Relaxed crystal structures

Sr2Fe3CuAs4 (P42/mcm), relaxed in r2SCAN:
{"group": "P4_2/mcm", "cell": {"a": 5.633, "c": 12.613}, "sites": [["Sr", "4i", 0.2472, 0.2472, 0], ["Cu", "2b", 0, 0, 0.25], ["Fe", "2d", 0.5, 0.5, 0.25], ["Fe", "4e", 0, 0.5, 0.25], ["As", "8o", 0.2523, 0.2523, 0.3611]]}

NaSr3Fe8As8 (C2/m), relaxed in r2SCAN:
{"group": "C2/m", "cell": {"a": 10.938, "b": 11.338, "c": 6.946, "beta": 113.21}, "sites": [["Na", "2a", 0, 0, 0], ["Sr", "2b", 0, 0.5, 0], ["Sr", "4e", 0.25, 0.25, 0], ["Fe", "4h", 0, 0.1251, 0.5], ["Fe", "4h", 0, 0.3755, 0.5], ["Fe", "8j", 0.2497, 0.1249, 0.498], ["As", "4i", 0.1804, 0, 0.7213], ["As", "4i", 0.6811, 0, 0.7241], ["As", "8j", 0.4309, 0.2493, 0.7233]]}

Ca3LaFe8As8 (P4/mmm), relaxed in r2SCAN:
{"group": "P4/mmm", "cell": {"a": 5.522, "c": 12.241}, "sites": [["La", "1a", 0, 0, 0], ["Ca", "1c", 0.5, 0.5, 0], ["Ca", "2e", 0, 0.5, 0.5], ["Fe", "8r", 0.2488, 0.2488, 0.2502], ["As", "2g", 0, 0, 0.3685], ["As", "2h", 0.5, 0.5, 0.3656], ["As", "4i", 0, 0.5, 0.1334]]}

Sr2Fe4GeAs3 (Pmn21), relaxed in r2SCAN:
{"group": "Pmn2_1", "cell": {"a": 5.592, "b": 12.425, "c": 5.728}, "sites": [["Sr", "2a", 0, 0.003, 0], ["Sr", "2a", 0, 0.4956, 0.4859], ["Fe", "4b", 0.2256, 0.751, 0.2434], ["Fe", "4b", 0.2354, 0.249, 0.2426], ["Ge", "2a", 0, 0.141, 0.5071], ["As", "2a", 0, 0.3588, 0.9785], ["As", "2a", 0, 0.6386, 0.9752], ["As", "2a", 0, 0.8636, 0.5112]]}

Sr2MnFe3As4 (P42/mcm), relaxed in r2SCAN:
{"group": "P4_2/mcm", "cell": {"a": 5.63, "c": 12.901}, "sites": [["Sr", "4i", 0.2507, 0.2507, 0], ["Mn", "2b", 0, 0, 0.25], ["Fe", "2d", 0.5, 0.5, 0.25], ["Fe", "4e", 0, 0.5, 0.25], ["As", "8o", 0.2553, 0.2553, 0.3632]]}

Ca3LaFe8As8 (C2/m), relaxed in r2SCAN:
{"group": "C2/m", "cell": {"a": 11.255, "b": 10.819, "c": 6.746, "beta": 114.77}, "sites": [["La", "2a", 0, 0, 0], ["Ca", "2b", 0, 0.5, 0], ["Ca", "4e", 0.25, 0.25, 0], ["Fe", "4h", 0, 0.1238, 0.5], ["Fe", "4h", 0, 0.3759, 0.5], ["Fe", "8j", 0.2498, 0.1238, 0.5004], ["As", "4i", 0.1841, 0, 0.7368], ["As", "4i", 0.6841, 0, 0.7348], ["As", "8j", 0.433, 0.2496, 0.7313]]}

Ca3LaFe8As8 (P4/mmm), relaxed in r2SCAN:
{"group": "P4/mmm", "cell": {"a": 3.903, "c": 24.542}, "sites": [["La", "1a", 0, 0, 0], ["Ca", "2h", 0.5, 0.5, 0.2519], ["Ca", "1b", 0, 0, 0.5], ["Fe", "4i", 0, 0.5, 0.1257], ["Fe", "4i", 0, 0.5, 0.3754], ["As", "2h", 0.5, 0.5, 0.0673], ["As", "2g", 0, 0, 0.1841], ["As", "2g", 0, 0, 0.317], ["As", "2h", 0.5, 0.5, 0.4337]]}

Ca3LaFe8As8 (P222), relaxed in r2SCAN:
{"group": "P222", "cell": {"a": 3.888, "b": 7.689, "c": 12.54}, "sites": [["Ca", "1a", 0, 0, 0], ["Ca", "2p", 0.5, 0.2495, 0.5], ["La", "1c", 0, 0.5, 0], ["Fe", "2r", 0.5, 0, 0.253], ["Fe", "2t", 0.5, 0.5, 0.2532], ["Fe", "4u", 0.0356, 0.2502, 0.2522], ["As", "2q", 0, 0, 0.3691], ["As", "2s", 0, 0.5, 0.3697], ["As", "4u", 0.4538, 0.2494, 0.8673]]}
